Relaxed structures from a DFT study of one Ir atom on free-standing monolayer 1H-MoTe2 with O in place of one Te of the upper face

They can include metastable forms and reference structures, such as a clean host or a free molecule. Learned potentials proposed many of the starting structures, and made any amorphous part.

A slab (IrMo21OTe41, net moment 3 μB), relaxed in r2SCAN+rVV10:
64
Lattice="15.928 3.0653 0 -10.6187 12.2614 0 0 0 18" pbc="T T F"
Ir 14.098 4.132 6.562
Te -10.4 12.125 7.24
Te 12.207 2.964 7.671
Te 1.78 3.052 7.747
Te -1.775 3.286 7.674
Te 3.556 12.252 7.743
Te 5.309 3.08 7.824
Te 8.803 3.076 7.83
Te 3.527 6.128 7.848
Te -3.578 6.172 7.827
Te 0.013 6.192 7.798
Te 10.585 6.152 7.793
Te -5.325 9.209 7.809
Te -1.793 9.203 7.839
Te 1.767 9.213 7.839
Te 5.296 9.177 7.83
Te 8.828 9.208 7.844
Te -0.041 12.227 7.799
Te 7.05 12.234 7.803
Te -7.073 12.293 7.797
Te -3.557 12.271 7.838
Te 7.061 6.138 7.859
Mo 14.345 3.994 9.347
Mo 1.56 0.947 9.45
Mo 0.034 4.097 9.54
Mo 1.79 13.251 9.539
Mo 5.259 13.491 9.454
Mo 5.283 1.052 9.621
Mo 3.518 4.047 9.608
Mo 7.058 4.088 9.647
Mo 10.607 4.124 9.588
Mo -1.778 7.146 9.617
Mo -5.336 7.186 9.634
Mo 1.758 7.166 9.634
Mo 5.286 7.155 9.649
Mo 8.847 7.164 9.634
Mo 12.345 7.154 9.586
Mo -7.113 10.238 9.575
Mo -3.575 10.224 9.63
Mo -0.014 10.23 9.63
Mo 7.037 10.221 9.625
Mo 3.558 10.252 9.607
Mo -1.769 13.291 9.62
O 15.865 3.097 10.323
Te -1.723 2.919 11.236
Te 12.557 3.104 11.233
Te 1.691 2.935 11.334
Te -7.24 12.293 11.334
Te 3.608 12.384 11.341
Te 6.969 12.384 11.333
Te 5.277 3.063 11.437
Te 8.878 3.076 11.416
Te -3.552 6.115 11.407
Te -0.012 6.091 11.401
Te 3.505 6.094 11.423
Te 7.073 6.14 11.438
Te 10.632 6.128 11.412
Te -5.37 9.235 11.418
Te -1.789 9.196 11.416
Te 1.779 9.23 11.416
Te 5.283 9.217 11.436
Te 8.82 9.227 11.428
Te -3.567 12.278 11.415
Te 0.035 12.297 11.399

A slab (IrMo21OTe41, net moment 3 μB), relaxed in r2SCAN+rVV10:
64
Lattice="15.928 3.0653 0 -10.6187 12.2614 0 0 0 18" pbc="T T F"
Te 5.196 15.293 6.81
Te 1.783 3.171 7.005
Te -1.796 3.084 7.083
Te 12.31 3.066 7.071
Te -0.015 6.188 7.115
Te 10.576 6.154 7.143
Te 3.539 12.231 7.101
Te -0.016 12.253 7.134
Te 5.308 3.011 7.223
Te 8.802 3.072 7.172
Te 3.549 6.108 7.215
Te 7.063 6.145 7.202
Te -3.564 6.16 7.179
Te -1.783 9.211 7.196
Te 1.791 9.206 7.18
Te 5.333 9.218 7.213
Te 8.829 9.245 7.239
Te -3.56 12.235 7.243
Te -5.333 9.23 7.264
Te 7.109 12.37 7.407
Te -7.152 12.305 7.503
Mo 1.291 1.209 8.79
Mo 14.169 4.005 8.777
Mo 0.015 4.128 8.869
Mo 10.605 4.1 8.928
Mo 12.379 7.134 8.918
Mo 1.781 13.282 8.899
Mo 3.501 4.013 8.983
Mo 7.055 4.103 8.998
Mo -1.758 7.148 8.963
Mo -5.29 7.163 9.029
Mo 1.743 7.151 8.96
Mo 5.302 7.164 9.003
Mo 8.849 7.162 8.991
Mo 0.018 10.232 8.963
Mo 3.555 10.253 8.982
Mo -1.738 13.286 8.968
Mo 5.078 13.427 8.954
Mo 5.413 1.046 9.102
Mo -3.518 10.175 9.052
Mo 7.055 10.214 9.051
Mo -6.885 10.155 9.27
O 15.623 3.04 9.842
Ir -8.897 11.758 10.307
Te -1.73 2.963 10.624
Te 1.667 3.022 10.743
Te 12.443 3.082 10.67
Te -0.006 6.094 10.744
Te 10.642 6.12 10.746
Te 0.05 12.286 10.741
Te 5.3 3.105 10.83
Te 8.871 3.084 10.754
Te -3.495 6.064 10.76
Te 3.501 6.096 10.75
Te 7.079 6.145 10.792
Te -1.695 9.166 10.787
Te 1.78 9.198 10.758
Te 5.267 9.19 10.814
Te 8.859 9.187 10.815
Te -3.384 12.237 10.834
Te 3.485 12.317 10.798
Te 6.987 12.235 10.902
Te -5.138 9.069 10.965
Te -6.592 12.134 11.19

A slab (IrMo21OTe41, net moment 3 μB), relaxed in r2SCAN+rVV10:
64
Lattice="15.928 3.0653 0 -10.6187 12.2614 0 0 0 18" pbc="T T F"
Te -0.035 0.115 6.805
Te 3.462 12.202 7.013
Te -1.793 3.14 7.065
Te 1.787 3.09 7.108
Te 12.36 3.077 7.076
Te 10.603 6.141 7.132
Te 0.007 6.164 7.146
Te -0.075 12.254 7.11
Te 5.283 3.029 7.206
Te 8.805 3.057 7.158
Te 3.546 6.126 7.193
Te 7.062 6.136 7.199
Te -3.553 6.163 7.187
Te -1.796 9.208 7.191
Te 1.799 9.211 7.2
Te 5.363 9.213 7.222
Te -3.61 12.241 7.224
Te -5.359 9.199 7.263
Te 8.864 9.218 7.251
Te -7.173 12.172 7.402
Te 7 12.298 7.513
Mo 14.231 4.128 8.774
Mo 4.914 13.619 8.8
Mo 1.519 1.144 8.946
Mo 0.003 4.09 8.908
Mo 10.618 4.086 8.907
Mo 12.394 7.142 8.931
Mo 1.736 13.252 8.862
Mo 5.29 1.036 9.04
Mo 3.509 4.062 8.985
Mo 7.061 4.083 8.98
Mo -1.753 7.148 8.969
Mo 1.771 7.145 8.971
Mo 8.877 7.122 8.979
Mo 5.286 7.158 9.002
Mo -3.548 10.193 9.029
Mo -0.005 10.253 8.951
Mo 3.587 10.278 8.977
Mo -1.789 13.277 8.963
Mo -5.258 7.158 9.054
Mo 7.109 10.107 9.107
Mo -6.931 10.078 9.275
O -0.148 0.256 9.83
Ir -9.318 11.022 10.337
Te 12.488 3.08 10.614
Te -1.743 3 10.683
Te 8.876 3.069 10.741
Te 10.661 6.079 10.741
Te 1.782 9.228 10.734
Te 0.014 12.294 10.737
Te 3.517 12.366 10.734
Te 1.69 3.08 10.798
Te 5.299 3.096 10.8
Te -3.469 6.069 10.78
Te 0.006 6.108 10.75
Te 3.515 6.115 10.782
Te 7.08 6.122 10.774
Te 8.954 9.074 10.84
Te -1.713 9.191 10.773
Te 5.264 9.182 10.832
Te -3.525 12.265 10.801
Te -7.106 12.358 10.898
Te -5.121 9.111 10.97
Te 7.428 11.895 11.196

A slab (IrMo21OTe41, net moment 3 μB), relaxed in r2SCAN+rVV10:
64
Lattice="15.928 3.0653 0 -10.6187 12.2614 0 0 0 18" pbc="T T F"
Te 5.131 15.203 6.948
Te 12.219 2.965 7.177
Te 3.447 12.157 7.231
Te 5.356 3.101 7.333
Te 1.85 3.201 7.307
Te 0.03 6.262 7.259
Te -5.191 9.094 7.263
Te 5.346 9.215 7.35
Te -3.492 12.219 7.33
Te -0.031 12.203 7.318
Te -1.662 2.991 7.403
Te 8.826 3.052 7.391
Te -3.476 6.073 7.37
Te 10.657 6.114 7.358
Te 3.576 6.185 7.393
Te 7.109 6.161 7.39
Te -1.749 9.177 7.388
Te 1.8 9.197 7.358
Te 8.892 9.197 7.398
Te -6.91 12.226 7.367
Te 7.069 12.29 7.405
Ir -8.916 11.956 8.913
Mo 0.377 1.741 9.008
Mo 13.985 3.745 8.983
Mo 5.027 13.3 9.03
Mo 5.46 1.088 9.136
Mo 10.672 4.052 9.133
Mo 0.138 4.387 9.126
Mo -6.829 10.064 9.117
Mo 3.564 10.239 9.149
Mo -1.748 13.221 9.148
Mo 1.75 13.241 9.086
Mo -3.492 4.032 9.151
Mo 3.651 4.119 9.158
Mo 7.073 4.11 9.173
Mo -5.219 7.148 9.167
Mo -1.714 7.113 9.165
Mo 8.911 7.134 9.176
Mo 1.75 7.19 9.168
Mo 5.34 7.218 9.178
Mo -3.554 10.182 9.155
Mo 0.041 10.214 9.156
Mo 7.08 10.218 9.161
O 5.011 15.16 9.989
Te -7.102 12.271 10.748
Te -1.593 2.875 10.781
Te 7.012 12.386 10.812
Te 8.872 3.046 10.919
Te 1.817 3.065 10.911
Te 3.564 6.162 10.949
Te -1.748 9.187 10.933
Te 8.885 9.215 10.944
Te 0.018 12.242 10.945
Te 12.393 2.971 10.969
Te 5.344 3.072 10.986
Te -3.472 6.057 10.956
Te 10.688 6.085 10.956
Te 7.111 6.156 10.968
Te -5.232 9.132 11.031
Te 1.809 9.221 10.963
Te 5.337 9.246 10.981
Te -3.514 12.232 10.966
Te 3.505 12.284 10.962
Te 0.033 6.217 11.052

A slab (Mo21OTe41), relaxed in r2SCAN+rVV10:
63
Lattice="15.928 3.0653 0 -10.6187 12.2614 0 0 0 18" pbc="T T F"
Te 0.005 0.016 7.008
Te -1.771 3.056 7.353
Te 1.784 3.05 7.353
Te 5.327 3.085 7.381
Te 8.866 3.087 7.4
Te 12.414 3.104 7.356
Te -3.536 6.139 7.393
Te 0.008 6.146 7.367
Te 3.543 6.133 7.4
Te 7.083 6.147 7.408
Te 10.613 6.156 7.382
Te -5.306 9.209 7.366
Te -1.765 9.211 7.395
Te 1.782 9.215 7.394
Te 5.31 9.199 7.382
Te 8.842 9.22 7.4
Te -7.093 12.294 7.352
Te -3.54 12.281 7.393
Te 0.003 12.28 7.367
Te 3.569 12.285 7.355
Te 7.051 12.284 7.356
Mo 1.587 0.926 9.054
Mo 14.354 3.997 9.055
Mo 0.007 4.078 9.137
Mo -7.096 10.243 9.136
Mo 1.792 13.313 9.138
Mo 5.31 13.52 9.056
Mo 5.288 1.052 9.17
Mo 3.545 4.063 9.174
Mo 7.088 4.098 9.196
Mo 10.656 4.123 9.175
Mo 12.392 7.138 9.171
Mo -5.309 7.18 9.183
Mo -1.755 7.152 9.18
Mo 1.766 7.158 9.184
Mo 5.307 7.168 9.197
Mo 8.856 7.175 9.197
Mo -3.554 10.232 9.179
Mo 3.57 10.249 9.172
Mo 0.013 10.251 9.18
Mo 7.049 10.252 9.175
Mo -1.753 13.297 9.184
O 0.005 0.016 10.002
Te -1.713 2.963 10.912
Te 1.721 2.954 10.913
Te 12.528 3.099 10.913
Te -7.203 12.29 10.909
Te 3.62 12.383 10.912
Te 7 12.387 10.913
Te 5.305 3.067 10.986
Te 8.891 3.082 10.976
Te -3.53 6.126 10.968
Te 0.006 6.102 10.967
Te 3.526 6.112 10.976
Te 7.083 6.147 10.992
Te 10.638 6.146 10.988
Te -5.343 9.233 10.967
Te -1.765 9.211 10.966
Te 1.789 9.226 10.969
Te 5.307 9.226 10.989
Te 8.834 9.245 10.976
Te -3.556 12.282 10.967
Te 0.041 12.3 10.968
